Relaxed surfaces of Te5O4F22 (I41/a)

Miller indices refer to the conventional cell with roughly a = 9.8 Å, c = 20.3 Å. A slab's termination, or an adsorbate's site, needn't be the most stable one. Unless it was free, the lattice is the bulk crystal's, which may come from another functional.

A (001) slab (88 F, 16 O and 20 Te atoms), relaxed in r2SCAN+rVV10:
124
Lattice="9.527 0 0 0 9.527 0 0 0 32.3434" pbc="T T F"
F 4.764 7.145 7.108
F 5.81 1.325 7.22
F 3.717 3.438 7.22
F 2.206 5.553 7.172
F 7.321 8.738 7.172
F 8.275 1.471 7.987
F 1.252 3.292 7.987
F 2.769 0.724 8.188
F 6.758 4.039 8.188
F 8.836 5.581 8.225
F 0.691 8.709 8.225
Te 6.835 0.435 8.456
Te 2.692 4.328 8.456
O 6.584 6.606 8.935
O 2.943 7.684 8.935
O 4.221 5.323 8.974
Te 4.764 7.145 8.957
O 5.306 8.968 8.974
Te 7.577 5.081 9.467
Te 1.95 9.209 9.467
F 6.364 1.674 9.729
F 3.164 3.089 9.729
F 1.637 5.192 9.696
F 7.89 9.099 9.696
F 0.919 1.117 9.956
F 8.608 3.647 9.956
F 3.215 0.193 10.705
F 6.312 4.571 10.705
F 8.424 6.105 10.735
F 1.103 8.186 10.735
F 4.764 7.145 10.804
F 4.764 2.382 11.928
F 8.425 1.32 12.01
F 1.102 3.443 12.01
F 3.231 4.957 12.003
F 6.296 9.334 12.003
F 0.945 5.911 12.762
F 8.582 8.38 12.762
F 1.617 0.438 13.031
F 7.91 4.325 13.031
F 6.386 6.426 13.019
F 3.141 7.865 13.019
Te 7.556 0.29 13.258
Te 1.971 4.474 13.258
O 4.203 0.567 13.75
O 6.579 1.82 13.798
Te 4.764 2.382 13.775
O 2.949 2.944 13.798
O 5.324 4.197 13.75
Te 6.856 5.176 14.281
Te 2.671 9.114 14.281
F 8.81 0.756 14.518
F 0.717 4.008 14.518
F 2.819 5.533 14.506
F 6.708 8.758 14.506
F 8.296 6.203 14.77
F 1.231 8.088 14.77
F 2.184 0.844 15.538
F 7.343 3.919 15.538
F 5.831 6.049 15.531
F 3.696 8.241 15.531
F 4.764 2.382 15.621
F 0 2.382 16.722
F 6.948 0.844 16.805
F 2.579 3.919 16.805
F 1.067 6.049 16.813
F 8.46 8.241 16.813
F 3.532 6.203 17.574
F 5.995 8.088 17.574
F 4.047 0.756 17.826
F 5.481 4.008 17.826
F 7.582 5.533 17.837
F 1.945 8.758 17.837
Te 2.093 5.176 18.062
Te 7.434 9.114 18.062
O 1.815 1.82 18.545
O 7.712 2.944 18.545
O 8.966 0.567 18.593
Te 0 2.382 18.569
O 0.561 4.197 18.593
Te 2.793 0.29 19.086
Te 6.735 4.474 19.086
F 6.381 0.438 19.312
F 3.146 4.325 19.312
F 1.622 6.426 19.324
F 7.905 7.865 19.324
F 5.709 5.911 19.582
F 3.818 8.38 19.582
F 3.661 1.32 20.334
F 5.866 3.443 20.334
F 7.995 4.957 20.34
F 1.532 9.334 20.34
F 0 2.382 20.415
F 0 7.145 21.539
F 7.979 0.193 21.638
F 1.548 4.571 21.638
F 3.66 6.105 21.608
F 5.867 8.186 21.608
F 5.682 1.117 22.387
F 3.845 3.647 22.387
F 1.6 1.674 22.614
F 7.927 3.089 22.614
F 6.4 5.192 22.648
F 3.127 9.099 22.648
Te 2.814 5.081 22.877
Te 6.713 9.209 22.877
O 8.985 5.323 23.369
O 1.821 6.606 23.408
Te 0 7.145 23.386
O 7.706 7.684 23.408
O 0.542 8.968 23.369
Te 2.071 0.435 23.888
Te 7.456 4.328 23.888
F 4.073 5.581 24.118
F 5.454 8.709 24.118
F 7.533 0.724 24.155
F 1.994 4.039 24.155
F 3.511 1.471 24.357
F 6.016 3.292 24.357
F 1.046 1.325 25.124
F 8.481 3.438 25.124
F 6.97 5.553 25.171
F 0 7.145 25.236
F 2.557 8.738 25.171

A (105) slab (132 F, 24 O and 30 Te atoms), relaxed in r2SCAN+rVV10:
186
Lattice="9.527 0 0 -4.7635 25.677 0 0 0 27.4771" pbc="T T F"
F 0.845 7.86 7.009
F -1.399 9.093 7.388
F 4.022 9.81 7.525
F 8.25 6.53 7.702
F -1.27 19.751 7.666
F 2.426 5.538 7.942
F 5.57 7.837 8.203
Te -0.362 7.963 8.394
F 0.239 17.783 8.429
F 1.179 20.192 8.363
F 6.156 4.533 8.477
O 3.007 7.906 8.943
F -2.307 16.27 8.902
F 5.169 19.671 8.885
F 4.022 3.153 9.016
Te 4.517 9.041 9.115
F 0.525 9.433 9.06
F 5.941 10.19 9.218
Te -0.267 19.393 9.161
F 3.105 18.174 9.377
O 0.633 6.773 9.485
F 4.645 14.773 9.525
F -0.678 4.1 9.739
Te 2.449 6.234 9.655
F 7.948 8.07 9.766
O 4.268 5.72 9.854
F -0.752 21.016 9.866
Te 5.245 4.102 10.01
F 3.481 10.261 10.016
O -1.804 18.655 9.992
F 6.263 2.584 10.174
O 1.894 4.542 10.319
O 5.362 17.43 10.348
F 6.153 12.836 10.387
Te 4.356 19.037 10.409
F 3.314 20.545 10.443
F 1.726 15.255 10.498
F 0.863 2.19 10.569
Te -2.348 16.945 10.623
F 0.77 19.051 10.647
F 5.032 8.29 10.718
F -4.073 24.766 10.731
O -0.526 16.461 10.84
F 6.482 5.035 10.999
F -0.35 13.785 10.965
F 7.966 0.303 11.102
F 3.835 0.919 11.141
F -1.248 10.78 11.059
F 3.681 12.99 11.129
Te 0.383 3.839 11.222
Te 5.119 14.129 11.182
O 6.645 15.247 11.289
F 2.469 6.925 11.368
F 5.616 19.905 11.437
F 3.329 23.407 11.35
F 4.359 3.644 11.561
F 1.212 11.264 11.692
F -2.495 22.403 11.659
Te 0.467 15.189 11.834
F -0.112 5.489 11.877
F 0.303 8.847 11.876
F 3.517 18.44 11.93
F 0.606 24.644 11.876
F 4.058 15.399 11.993
F 8.481 3.089 12.094
F 1.187 21.516 12.127
Te 4.224 24.826 12.097
F 5.284 10.714 12.266
F -2.402 17.608 12.345
F 7.266 7.365 12.403
Te -0.212 10.485 12.546
F 1.425 3.55 12.706
F 1.312 16.572 12.698
F -0.929 20.079 12.669
O -1.955 24.778 12.653
Te 4.341 0.213 12.76
F 0.332 0.597 12.833
F 5.782 1.346 12.815
F 3.197 9.268 12.816
F 5.578 13.472 12.836
F 1.501 13.996 12.766
F 4.665 5.995 13.098
F -0.712 12.121 13.216
F -0.797 15.112 13.173
O -4.322 23.612 13.174
O -1.723 9.764 13.432
Te -2.5 23.105 13.369
F 2.98 24.892 13.448
F 3.91 20.966 13.452
F 3.331 1.48 13.625
O -0.68 22.609 13.603
F 1.361 19.492 13.723
Te 0.32 21.001 13.661
Te 4.443 10.176 13.816
F 3.402 11.684 13.754
F 6.196 4.019 13.852
O 5.444 8.568 13.874
F 1.784 6.285 14.029
F 0.853 10.211 14.025
O -3.041 21.413 14.045
Te 7.264 8.072 14.108
O -0.441 7.565 14.303
F 5.561 16.064 14.304
F 5.476 19.055 14.261
F 0.098 25.182 14.38
F -0.332 4.903 14.644
F -0.815 17.705 14.642
F 3.745 4.154 14.662
Te 5.186 5.287 14.717
F 3.263 17.18 14.711
F 1.566 21.909 14.662
F 8.102 1.949 14.771
O 6.718 6.398 14.824
F 5.693 11.097 14.808
F 3.451 14.605 14.779
Te 4.975 20.692 14.931
F -2.361 13.568 15.132
F -2.503 23.812 15.074
F -0.521 20.463 15.211
F 3.577 9.661 15.35
F 1.046 2.411 15.384
Te 0.54 6.351 15.38
F 1.246 12.737 15.547
F 0.706 15.778 15.484
F 0.112 0.01 15.6
F 4.157 6.532 15.601
Te 4.297 15.987 15.643
F 4.46 22.329 15.601
F 7.258 8.773 15.818
F 3.552 19.913 15.785
F 5.169 1.856 15.916
F -0.852 11.272 16.04
F 1.435 7.77 16.127
F 2.294 24.252 16.109
O -1.882 15.93 16.188
Te 9.144 1.66 16.255
F 5.692 4.58 16.336
Te -0.356 17.048 16.295
F 1.082 18.186 16.349
F 1.561 5.196 16.376
F -3.515 20.396 16.418
F 3.045 0.464 16.478
F 5.113 17.391 16.512
O 5.29 14.716 16.637
F -0.691 6.411 16.747
F 3.994 12.126 16.83
F -0.269 22.887 16.76
F 8.664 3.309 16.908
Te -2.415 14.231 16.854
F 1.45 10.632 17.035
F 3.038 15.922 16.98
Te 0.407 12.139 17.068
O -0.599 13.746 17.13
F -1.389 18.34 17.09
O 7.633 0.957 17.159
F 3.264 2.915 17.303
Te 4.282 1.397 17.467
O 6.567 12.522 17.485
F 1.283 20.916 17.461
F 5.516 10.16 17.611
O 0.495 25.457 17.623
F 0.678 1.4 17.738
F -3.184 23.107 17.711
Te 2.315 24.942 17.822
F 0.119 16.404 17.952
O 4.131 24.404 17.992
F 1.659 13.002 18.1
Te 5.03 11.784 18.316
F -1.178 20.986 18.259
F 4.238 21.743 18.417
Te 0.247 22.136 18.362
F 5.505 2.347 18.461
O 1.757 23.271 18.534
F -0.405 11.505 18.592
F -2.456 14.906 18.575
F 3.371 0.966 19
F 4.525 13.394 19.049
F 3.585 10.985 19.114
Te 5.126 23.214 19.083
F -0.807 23.34 19.275
F 2.337 25.638 19.535
F 6.033 11.425 19.811
F -3.486 24.647 19.775
F 0.742 21.367 19.953
F -3.364 22.084 20.089
F 3.919 23.316 20.468

A (103) slab (88 F, 16 O and 20 Te atoms), relaxed in r2SCAN+rVV10:
124
Lattice="9.527 0 0 -4.7635 17.2119 0 0 0 27.9032" pbc="T T F"
F 3.483 12.753 7.112
F -3.588 13.318 7.683
F 4.989 10.983 8.268
F 0.423 12.92 8.303
Te 4.496 12.716 8.643
F 5.489 1.02 9.042
F 4.024 14.455 8.991
F 3.224 2.273 9.111
F 8.65 3.062 9.119
F 2.447 9.621 9.066
F -1.65 11.577 9.104
O 2.963 12.181 9.623
F -1.441 14.126 9.608
Te -0.403 12.649 9.924
F -0.146 8.309 10.012
F -1.386 17.066 10.007
F 0.653 1.256 10.19
O 0.597 11.068 10.238
F 5.543 12.692 10.161
Te 4.266 1.422 10.357
F 2.303 16.225 10.446
Te 2.413 10.647 10.603
F 5.129 3.018 10.671
F 1.079 3.769 10.657
F 0.852 13.724 10.74
Te -0.363 2.651 10.832
O 7.63 1.541 10.941
F 6.486 8.961 10.872
O 4.234 10.209 10.916
F -3.528 15.402 11.101
F 1.356 6.59 11.257
F 8.165 4.06 11.459
F -1.255 12.412 11.534
F 4.405 7.635 11.649
O 1.874 9.133 11.617
O 5.264 0.53 11.703
F 3.036 1.825 11.662
Te 0.339 8.032 11.764
F 3.875 14.131 11.939
Te 7.081 0.045 11.979
F -1.106 6.921 11.968
F 2.368 11.665 12.144
Te 5.219 9.199 12.181
F -0.707 9.455 12.293
O 4.137 16.804 12.289
F 3.444 4.771 12.387
F -0.809 15.199 12.515
F 0.172 2.262 12.552
F 6.061 10.742 12.715
Te 5.126 15.244 12.708
F 5.917 5.35 12.887
O 1.773 15.737 12.981
F -3.367 13.782 13.105
F 6.246 8.249 13.366
F 7.1 1.074 13.512
F 0.81 7.74 13.517
F 3.946 9.427 13.494
F -3.153 16.344 13.488
F 4.99 3.031 13.561
F 0.485 4.931 13.569
F 0.75 13.478 13.684
Te 4.495 4.775 13.893
Te 0.268 15.221 14.01
F 4.014 6.518 14.219
F 4.278 15.065 14.335
F -0.226 16.965 14.342
F 2.427 1.709 14.392
F 7.916 3.652 14.415
F 0.817 10.569 14.409
F 3.953 12.256 14.386
F -1.482 11.747 14.538
F -1.396 6.214 14.798
O 2.991 4.259 14.922
F -1.153 14.646 15.016
Te -0.363 4.752 15.196
F -1.297 9.254 15.189
F 9.355 0.522 15.351
F 5.572 4.797 15.389
F 1.319 15.225 15.516
O 0.627 3.192 15.614
F 5.47 10.541 15.61
Te -0.455 10.797 15.722
F 2.396 8.331 15.759
Te 2.446 2.738 15.924
F 5.87 13.075 15.935
F 0.889 5.865 15.965
Te 4.424 11.964 16.139
F 6.491 0.959 16.241
O 4.263 2.254 16.2
O 2.89 10.863 16.286
F 0.358 12.361 16.254
F 6.018 7.583 16.369
F -3.401 15.936 16.444
F 3.408 13.406 16.646
F -1.235 4.594 16.803
O 1.897 1.243 16.962
O 0.53 9.786 16.987
F -1.723 11.035 17.031
Te 0.363 0.132 17.071
F 3.911 6.272 17.163
F 3.684 16.227 17.246
F -0.366 16.978 17.232
Te 2.35 9.348 17.3
Te 5.261 1.362 17.546
F 2.46 3.771 17.457
F 8.874 1.528 17.714
F -0.779 7.304 17.743
O 4.166 8.927 17.665
F 6.15 2.93 17.896
F 4.91 11.687 17.892
Te 5.166 7.347 17.98
F 6.205 5.87 18.296
O 1.801 7.815 18.281
F 6.303 0.511 18.793
F 6.413 8.419 18.8
F 2.316 10.375 18.837
F -3.886 16.934 18.784
F 4.038 1.764 18.862
F 0.74 5.541 18.912
Te 0.267 7.28 19.26
F 4.34 7.075 19.601
F -0.226 9.012 19.635
F -1.175 6.678 20.22
F 1.281 7.242 20.791

A (114) slab (132 F, 24 O and 30 Te atoms), relaxed in r2SCAN+rVV10:
186
Lattice="13.4733 0 0 6.7366 16.5396 0 0 0 29.9024" pbc="T T F"
F 10.014 5.755 7.238
F 12.596 5.462 7.397
F 1.709 3.224 7.539
F 11.503 7.692 8.099
F 14.959 11.94 8.094
F 8.886 2.211 8.158
F 11.796 1.686 8.531
Te 11.262 5.937 8.571
F 13.305 10.027 8.623
F 15.862 9.626 8.819
F 1.252 1.135 9.012
O 10.93 4.119 9.005
F 3.538 2.338 9.134
F 6.598 1.945 9.344
Te 1.792 2.863 9.338
O 13.486 3.496 9.523
Te 14.677 10.839 9.534
F 2.362 4.58 9.649
F 9.937 6.447 9.738
F 8.462 0.201 9.753
Te 8.342 2.027 9.907
F 12.518 6.143 9.904
Te 11.801 2.772 10.027
F 8.175 3.856 10.047
F 13.493 12.062 10.222
F 15.185 7.295 10.445
F 5.727 9.413 10.443
F 16.066 11.678 10.407
O 10.119 2.068 10.568
O 12.691 1.4 10.993
F 11.496 8.657 10.976
O 14.298 9.746 11.038
F 3.296 0.057 11.071
F 1.914 2.492 11.14
F 12.597 16.283 11.273
F 11.793 3.855 11.523
O 16.854 9.063 11.471
F 15.138 14.289 11.476
F 17.746 15.914 11.497
F 7.785 1.836 11.648
F 4.811 2.054 11.781
F 5.302 7.231 11.785
F 6.835 15.643 11.765
Te 15.171 8.337 11.971
F 8.175 6.46 12.053
Te 5.154 9.032 12.144
F 14.43 4.919 12.202
F 8.872 13.305 12.152
Te 4.533 0.35 12.397
F 11.149 6.518 12.431
O 13.486 7.588 12.426
Te 12.315 0.253 12.454
F 6.563 4.486 12.499
F 3.53 4.561 12.493
F 5.029 10.831 12.493
F 11.807 12.712 12.504
F 6.893 9.05 12.723
F 9.138 4.165 12.758
Te 11.733 8.23 12.752
O 16.054 6.957 12.936
F 14.718 12.181 12.953
F 17.002 13.394 13.028
O 10.904 15.13 12.999
F 11.045 1.396 13.147
F 10.009 8.765 13.074
F 12.316 9.949 13.072
Te 15.259 13.914 13.269
F 13.626 1.099 13.424
F 6.597 13.058 13.356
F 3.203 0.98 13.496
Te 7.887 5.321 13.461
F 15.155 9.369 13.503
O 13.482 14.533 13.495
Te 2.177 5.212 13.55
F 15.814 15.637 13.585
F 5.782 0.646 13.72
F 8.431 11.266 13.697
F 4.604 8.659 13.863
Te 8.348 13.088 13.902
F 18.768 15.653 13.863
Te 11.805 13.793 14.003
F 8.225 14.917 14.102
F 1.876 3.514 14.174
F 6.646 6.485 14.153
F 12.403 3.753 14.259
F 8.41 1.736 14.407
F 9.218 6.183 14.4
F 11.929 7.825 14.532
O 10.132 13.073 14.544
F 14.292 5.832 14.632
F 4.791 3.079 14.836
O 7.504 4.186 14.93
F 3.381 5.5 14.909
F 16.829 11.116 14.994
O 12.706 12.43 14.973
F 15.419 13.538 15.066
F 5.918 10.784 15.271
O 10.078 3.543 15.358
F 8.281 8.791 15.37
F 10.992 10.433 15.502
F 11.8 14.881 15.495
F 7.807 12.863 15.644
F 13.564 10.131 15.75
F 18.334 13.102 15.728
F 11.985 1.699 15.8
Te 8.404 2.823 15.9
F 1.442 0.963 16.04
Te 11.862 3.528 16.001
F 15.606 7.957 16.04
F 11.779 5.351 16.205
F 14.428 15.97 16.182
F 4.396 0.98 16.318
O 6.728 2.083 16.407
F 5.055 7.248 16.399
Te 12.323 11.295 16.442
Te 18.033 11.404 16.352
F 17.007 15.636 16.406
F 13.613 3.558 16.546
F 6.584 15.517 16.478
Te 4.951 2.703 16.634
F 7.894 6.667 16.83
F 10.201 7.851 16.828
F 9.164 15.22 16.756
O 9.306 1.486 16.904
F 3.208 3.222 16.874
F 5.492 4.436 16.95
O 4.156 9.659 16.967
F 11.072 12.451 17.144
F 13.317 7.566 17.179
Te 8.477 8.386 17.15
F 8.403 3.904 17.399
F 15.181 5.785 17.409
F 13.647 12.13 17.403
F 16.68 12.055 17.41
Te 7.895 16.363 17.448
O 6.724 9.029 17.476
F 9.061 10.098 17.471
Te 15.677 16.266 17.505
F 5.78 11.697 17.701
F 11.338 3.311 17.751
Te 15.056 7.585 17.759
F 12.035 10.156 17.849
Te 5.039 8.279 17.931
F 13.375 0.973 18.137
F 14.908 9.385 18.118
F 15.399 14.562 18.121
F 12.425 14.781 18.254
F 2.464 0.702 18.405
F 5.072 2.327 18.427
O 3.356 7.553 18.432
F 8.417 12.761 18.38
F 7.613 0.333 18.629
F 10.177 0.02 18.831
F 18.296 14.124 18.762
O 5.912 6.87 18.864
F 8.714 7.96 18.926
O 7.519 15.216 18.909
O 10.091 14.549 19.335
F 4.144 4.938 19.495
F 14.483 7.203 19.46
F 5.025 9.321 19.458
F 6.717 4.554 19.68
F 12.035 12.76 19.856
Te 8.409 13.844 19.876
F 7.692 10.474 19.998
Te 11.868 14.589 19.996
F 11.748 16.415 20.15
F 10.273 10.169 20.164
F 17.848 12.037 20.254
Te 5.533 5.777 20.368
O 6.724 13.12 20.379
Te 18.418 13.753 20.564
F 13.612 14.671 20.558
F 16.672 14.278 20.768
O 9.28 12.498 20.897
F 18.958 15.482 20.89
F 4.348 6.991 21.083
F 6.905 6.589 21.279
Te 8.948 10.679 21.332
F 8.414 14.93 21.371
F 11.324 14.405 21.744
F 5.251 4.676 21.808
F 8.707 8.924 21.804
F 18.5 13.392 22.363
F 7.614 11.154 22.505
F 10.196 10.861 22.664
